Relaxed structures: TaB2 on GaSb(001)

The contact is strained to fit the semiconductor's face, in one or more orientations, and the learned potential PET-MAD chose the terminations. DFT then relaxed each cell, with the semiconductor's middle held.

A periodic cell with two interfaces (B96Ga41Sb39Ta60), relaxed in r2SCAN:
236
Lattice="4.3361 4.3361 0 -13.0083 8.6722 0 5.9203 -2.843 39.5147" pbc="T T T"
Ga -2.168 2.168 0.766
Ga 2.168 2.168 0.766
Ga -6.504 6.504 0.766
Ga -2.168 6.504 0.766
Ga -6.504 10.84 0.766
Sb -2.168 4.336 2.3
Sb 2.168 4.336 2.3
Sb -10.84 8.672 2.3
Sb -6.504 8.672 2.3
Sb -2.168 8.672 2.3
Ga -4.336 4.336 3.833
Ga 0 4.336 3.833
Ga 4.336 4.336 3.833
Ga -8.672 8.672 3.833
Ga -4.336 8.672 3.833
Sb 0 2.168 5.366
Sb -8.672 6.504 5.366
Sb -4.336 6.504 5.366
Sb 0 6.504 5.366
Sb -8.672 10.84 5.366
Ga 2.156 1.974 6.899
Ga -2.167 6.395 6.918
Ga -6.513 6.466 6.893
Ga -6.48 10.956 6.944
Ga -2.165 2.443 6.968
Sb 4.206 3.858 9.114
Sb -4.861 4.045 9.133
Sb 0.97 4.771 9.139
Sb -4.727 8.453 9.074
Sb -7.988 9.228 9.073
Ga -10.179 7.226 9.24
Ga 1.938 1.597 9.299
Ga -1.741 3.147 9.303
Ga -2.524 6.112 9.3
Ga -6.982 6.279 9.267
Ta 2.675 3.087 11.426
Ta -3.083 4.5 11.442
Ta -0.902 6.688 11.431
Ta -6.669 8.111 11.376
Ta -9.6 8.844 11.436
Ta -4.513 10.267 11.399
Ta -7.448 10.998 11.385
Ta 0.52 0.899 11.481
Ta -0.207 3.77 11.471
Ta -5.952 5.212 11.495
Ta 1.978 5.957 11.48
Ta -3.783 7.379 11.478
B -8.38 7.637 13.046
B -6.214 9.802 13.044
B 1.732 -0.32 13.069
B 2.212 1.374 13.082
B 3.901 1.853 13.066
B -0.674 2.094 13.11
B 1.011 2.579 13.094
B -3.56 2.812 13.095
B -1.874 3.298 13.108
B 4.38 3.538 13.076
B -4.755 4.01 13.106
B 1.488 4.26 13.098
B 3.179 4.742 13.094
B -1.394 4.979 13.086
B 0.293 5.461 13.102
B -4.282 5.703 13.1
B -2.585 6.18 13.096
B -7.184 6.439 13.068
B -5.484 6.916 13.079
B -10.077 7.152 13.052
B -2.113 7.869 13.101
B -5.012 8.605 13.066
B -3.319 9.079 13.082
B -7.907 9.319 13.052
Ta 3.422 0.162 14.795
Ta 0.53 0.883 14.812
Ta 5.589 2.329 14.793
Ta 2.7 3.054 14.805
Ta -0.189 3.781 14.821
Ta -3.08 4.499 14.816
Ta -5.972 5.225 14.808
Ta 1.977 5.944 14.823
Ta -0.913 6.662 14.821
Ta -3.804 7.394 14.814
Ta -6.694 8.115 14.795
Ta -4.53 10.284 14.793
B 1.738 -0.318 16.477
B 2.217 1.366 16.477
B 3.905 1.85 16.476
B -0.673 2.088 16.491
B 1.015 2.572 16.488
B -1.875 3.295 16.49
B 4.386 3.535 16.478
B -4.765 4.019 16.487
B 1.495 4.256 16.489
B 3.184 4.739 16.491
B -1.396 4.981 16.49
B 0.293 5.462 16.494
B -4.286 5.704 16.485
B -2.599 6.186 16.487
B -7.178 6.429 16.474
B -5.49 6.911 16.479
B 0.772 7.149 16.49
B -8.381 7.633 16.465
B -2.119 7.874 16.483
B -5.01 8.598 16.472
B -3.322 9.08 16.477
B -7.901 9.317 16.471
B -6.213 9.802 16.467
B -5.732 11.486 16.47
Ta 3.423 0.163 18.163
Ta 0.53 0.885 18.181
Ta 5.595 2.333 18.158
Ta 2.7 3.053 18.174
Ta -0.192 3.775 18.181
Ta -3.08 4.5 18.182
Ta -5.974 5.219 18.166
Ta 1.977 5.945 18.181
Ta -0.911 6.669 18.181
Ta -3.799 7.392 18.166
Ta -6.694 8.117 18.159
Ta -4.525 10.283 18.163
B -6.209 9.801 19.849
B 1.738 -0.317 19.858
B 2.216 1.369 19.86
B 3.905 1.852 19.854
B -0.678 2.09 19.874
B 1.011 2.574 19.866
B -1.879 3.294 19.878
B 4.384 3.537 19.859
B -4.764 4.015 19.868
B 1.491 4.259 19.872
B 3.179 4.741 19.866
B -1.397 4.979 19.875
B 0.29 5.463 19.876
B -4.284 5.702 19.863
B -2.597 6.185 19.868
B -7.174 6.426 19.851
B -5.485 6.909 19.852
B 0.771 7.146 19.873
B -8.376 7.632 19.853
B -2.115 7.87 19.865
B -5.006 8.595 19.852
B -3.317 9.075 19.855
B -7.899 9.32 19.852
B -5.731 11.487 19.853
Ta 3.425 0.164 21.525
Ta 0.53 0.887 21.537
Ta 5.594 2.334 21.522
Ta 2.697 3.056 21.536
Ta -5.966 5.221 21.534
Ta -3.8 7.39 21.536
Ta -6.688 8.118 21.523
Ta -4.521 10.285 21.517
Ta -0.198 3.776 21.552
Ta -3.082 4.495 21.551
Ta 1.97 5.942 21.552
Ta -0.913 6.66 21.558
B 5.12 0.651 23.25
B 2.219 1.365 23.25
B 3.921 1.845 23.249
B -7.168 6.437 23.232
B -5.483 6.916 23.241
B -8.368 7.643 23.231
B -5.002 8.604 23.234
B -3.316 9.081 23.245
B -6.2 9.807 23.235
B 1.747 -0.323 23.251
B -0.693 2.089 23.28
B 1.008 2.569 23.262
B 7.285 2.821 23.25
B -1.891 3.287 23.302
B 4.39 3.533 23.251
B -4.77 4.012 23.273
B 1.48 4.257 23.275
B 3.178 4.741 23.269
B -1.411 4.972 23.295
B 0.282 5.453 23.303
B -4.289 5.703 23.26
B -2.604 6.182 23.275
B 0.762 7.142 23.301
B -2.121 7.871 23.259
Ta -6.677 8.129 24.848
Ta -4.506 10.314 24.848
Ta 3.44 0.174 24.914
Ta 0.54 0.872 24.876
Ta 5.606 2.351 24.912
Ta 2.7 3.046 24.851
Ta -0.203 3.741 24.948
Ta -3.099 4.498 24.928
Ta -5.974 5.225 24.87
Ta -0.938 6.669 24.942
Ta -3.815 7.405 24.884
Ta 1.957 5.906 24.977
Ga 3.899 1.89 27.024
Ga -4.598 5.97 27.042
Ga -5.605 9.303 26.994
Ga -0.644 1.882 27.108
Ga -1.521 4.882 27.13
Ga 0.658 7.25 27.137
Sb 1.705 -0.3 27.21
Sb 1.558 3.976 27.226
Sb -8.063 7.439 27.173
Sb -2.329 8.082 27.191
Sb -0.49 6.033 29.381
Sb -5.018 9.32 29.598
Sb 3.781 2.257 29.654
Sb 3.736 5.288 29.671
Sb -4.885 6.409 29.677
Ga -7.133 5.774 31.003
Ga 1.608 1.509 31.061
Ga 5.901 1.465 31.082
Ga 1.526 5.723 31.088
Ga -2.622 5.939 31.053
Sb -2.736 3.664 32.535
Sb 5.844 -0.719 32.595
Sb 5.989 3.657 32.607
Sb 1.552 3.621 32.671
Sb -2.725 8.026 32.654
Ga 3.752 -0.675 34.149
Ga -0.584 3.661 34.149
Ga 3.752 3.661 34.149
Ga -4.92 7.997 34.149
Ga -0.584 7.997 34.149
Sb -0.584 1.493 35.682
Sb 3.752 1.493 35.682
Sb 8.088 1.493 35.682
Sb -4.92 5.829 35.682
Sb -0.584 5.829 35.682
Ga 1.584 1.493 37.215
Ga 5.92 1.493 37.215
Ga -7.088 5.829 37.215
Ga -2.752 5.829 37.215
Ga 1.584 5.829 37.215
Sb 5.92 -0.675 38.748
Sb -2.752 3.661 38.748
Sb 1.584 3.661 38.748
Sb 5.92 3.661 38.748
Sb -2.752 7.997 38.748

A periodic cell with two interfaces (B90Ga43Sb45Ta54), relaxed in r2SCAN:
232
Lattice="4.3361 8.6722 0 -8.6722 4.3361 0 4.7084 2.8096 41.8121" pbc="T T T"
Ga -2.168 2.168 0.766
Ga -6.504 6.504 0.766
Ga -2.168 6.504 0.766
Ga 2.168 6.504 0.766
Ga -2.168 10.84 0.766
Sb -6.504 4.336 2.3
Sb -2.168 4.336 2.3
Sb 2.168 4.336 2.3
Sb -2.168 8.672 2.3
Sb 2.168 8.672 2.3
Ga -4.336 4.336 3.833
Ga 0 4.336 3.833
Ga -4.336 8.672 3.833
Ga 0 8.672 3.833
Ga 4.336 8.672 3.833
Sb 0 2.168 5.366
Sb -4.336 6.504 5.366
Sb 0 6.504 5.366
Sb -4.336 10.84 5.366
Sb 0 10.84 5.366
Ga -2.155 2.231 6.911
Ga -6.565 6.448 6.897
Ga -2.174 6.519 6.879
Ga 2.219 6.492 6.88
Ga -2.175 10.81 6.925
Sb 2.226 4.291 8.403
Sb 2.308 8.702 8.397
Sb -2.236 4.4 8.486
Sb -2.175 8.634 8.51
Sb -2.217 12.952 8.486
Ga 0.017 5.338 9.549
Ga 0.132 7.838 9.559
Ga -4.293 7.534 9.727
Ga -4.45 5.022 9.921
Ga 4.335 8.352 10.134
Sb -5.568 8.568 11.938
Sb -2.314 3.058 12.178
Sb 0.876 8.648 12.22
Sb -2.082 10.32 12.231
Sb 0.803 1.52 12.284
Sb -0.294 5.568 12.287
Ga -4.815 4.543 12.37
Ga 3.784 7.214 12.356
Ga -3.371 7.206 12.521
Ta -2.694 5.193 14.234
Ta -5.681 6.637 14.211
Ta -1.276 8.083 14.201
Ta 3.01 9.535 14.249
Ta 0.147 10.92 14.244
Ta -2.747 12.427 14.247
Ta 0.116 3.678 14.287
Ta 1.58 6.643 14.254
Ta -4.185 9.56 14.253
B -4.905 4.461 14.982
B 2.279 4.47 15.011
B -3.481 7.36 14.996
B 3.747 7.374 15.015
B -2.023 10.244 15.028
B 0.856 1.553 15.067
B -2.019 3.007 15.054
B -0.587 5.914 15.063
B 0.869 8.798 15.069
B 1.592 3.014 15.947
B -4.196 5.904 15.897
B 3.032 5.914 15.937
B 0.148 7.351 15.943
B -2.738 8.793 15.915
B 4.469 8.795 15.936
B -1.295 11.687 15.918
B -1.297 4.457 15.955
B 1.587 10.246 15.959
Ta -4.922 8.082 16.832
Ta 0.869 12.409 16.839
Ta 0.866 5.185 16.857
Ta -2.037 6.635 16.853
Ta 2.313 8.079 16.866
Ta -0.579 9.513 16.863
Ta -3.478 10.973 16.855
Ta 3.757 10.966 16.883
Ta -2.023 13.846 16.855
B 1.594 3.021 17.734
B -1.306 4.461 17.74
B -4.201 5.908 17.714
B 3.034 5.906 17.732
B 0.139 7.353 17.739
B -2.752 8.797 17.719
B 4.482 8.791 17.737
B 1.583 10.246 17.746
B -1.297 11.686 17.723
B 2.311 4.46 18.621
B -0.587 5.914 18.628
B -3.481 7.356 18.614
B 3.762 7.352 18.628
B 0.864 8.794 18.628
B -2.029 10.242 18.618
B 5.204 10.238 18.628
B 2.308 11.69 18.628
B -0.578 13.134 18.615
Ta 0.143 3.743 19.512
Ta -2.757 5.185 19.507
Ta -5.64 6.634 19.507
Ta 1.589 6.626 19.515
Ta -1.315 8.077 19.507
Ta -4.189 9.527 19.509
Ta 3.033 9.513 19.517
Ta 0.14 10.965 19.513
Ta -2.738 12.408 19.505
B 2.31 4.456 20.389
B -0.581 5.907 20.39
B -3.474 7.351 20.385
B 3.758 7.353 20.391
B 0.859 8.794 20.394
B -2.03 10.24 20.387
B 5.201 10.241 20.39
B 2.309 11.689 20.39
B -0.582 13.133 20.383
B 1.586 3.014 21.295
B -1.306 4.462 21.294
B -4.193 5.906 21.292
B 3.034 5.905 21.3
B 0.143 7.351 21.295
B -2.75 8.793 21.294
B 4.478 8.797 21.293
B 1.585 10.24 21.295
B -1.309 11.69 21.296
Ta 0.864 5.182 22.172
Ta -2.029 6.633 22.171
Ta -4.92 8.075 22.17
Ta 2.312 8.068 22.176
Ta -0.581 9.518 22.172
Ta -3.473 10.958 22.173
Ta 3.755 10.97 22.174
Ta 0.859 12.408 22.174
Ta -2.028 13.855 22.17
B 1.587 3.015 23.06
B -1.309 4.464 23.058
B -4.196 5.906 23.053
B 3.034 5.901 23.064
B 0.145 7.347 23.064
B -2.751 8.796 23.062
B 4.478 8.793 23.057
B 1.585 10.237 23.055
B -1.306 11.682 23.056
B 5.2 10.239 23.947
B -0.583 13.135 23.944
B 2.306 4.465 23.962
B -0.587 5.905 23.957
B 3.753 7.346 23.951
B -3.473 7.35 23.95
B 0.868 8.793 23.958
B -2.026 10.238 23.958
B 2.309 11.686 23.951
Ta 3.026 2.3 24.827
Ta 0.151 3.744 24.834
Ta -2.75 5.187 24.82
Ta 4.478 5.172 24.847
Ta 1.592 6.622 24.838
Ta -1.305 8.068 24.829
Ta 5.926 8.063 24.833
Ta 3.018 9.512 24.825
Ta 0.134 10.958 24.832
B 3.741 7.344 25.733
B -3.46 7.352 25.743
B 5.21 10.248 25.724
B 2.312 11.687 25.737
B -0.591 13.129 25.723
B 2.313 4.46 25.776
B -0.588 5.906 25.762
B 0.85 8.799 25.767
B -2.028 10.238 25.76
B -4.2 5.907 26.642
B 4.481 8.806 26.639
B 1.595 3.029 26.676
B -1.306 4.463 26.662
B 3.034 5.89 26.691
B 0.148 7.338 26.66
B -2.738 8.79 26.659
B 1.576 10.238 26.682
B -1.295 11.673 26.658
Ta 5.181 6.665 27.434
Ta 2.322 8.061 27.416
Ta 6.645 9.521 27.413
Ta 3.774 10.956 27.399
Ta 0.857 12.423 27.383
Ta 3.799 3.718 27.475
Ta 0.84 5.17 27.487
Ta -2.045 6.619 27.451
Ta -0.594 9.491 27.487
Ga 1.567 10.343 29.097
Ga 1.633 2.982 29.21
Ga -1.338 11.727 29.18
Ga 3.016 12.857 29.234
Ga 2.868 5.795 29.342
Sb -4.165 5.813 29.376
Sb 0.082 7.291 29.401
Sb 4.358 8.82 29.426
Sb -3.006 9.134 29.575
Sb 2.534 7.216 31.686
Sb 6.78 10.93 31.879
Sb -1.787 12.262 31.854
Sb 2.592 12.303 31.885
Sb -1.804 6.541 31.97
Ga 4.658 7.188 33.271
Ga 0.377 11.634 33.322
Ga -3.996 7.102 33.396
Ga 0.416 7.069 33.37
Ga 4.68 11.505 33.412
Sb 4.721 5.005 34.842
Sb 0.381 9.35 34.806
Sb 4.661 9.308 34.913
Sb 0.411 4.971 34.972
Sb 0.366 13.675 34.996
Ga 2.54 4.978 36.447
Ga -1.796 9.314 36.447
Ga 2.54 9.314 36.447
Ga 6.876 9.314 36.447
Ga 2.54 13.65 36.447
Sb -1.796 7.146 37.98
Sb 2.54 7.146 37.98
Sb -1.796 11.482 37.98
Sb 2.54 11.482 37.98
Sb 6.876 11.482 37.98
Ga -3.964 7.146 39.513
Ga 0.372 7.146 39.513
Ga 4.708 7.146 39.513
Ga 0.372 11.482 39.513
Ga 4.708 11.482 39.513
Sb 0.372 4.978 41.046
Sb 4.708 4.978 41.046
Sb 0.372 9.314 41.046
Sb 4.708 9.314 41.046
Sb 0.372 13.65 41.046
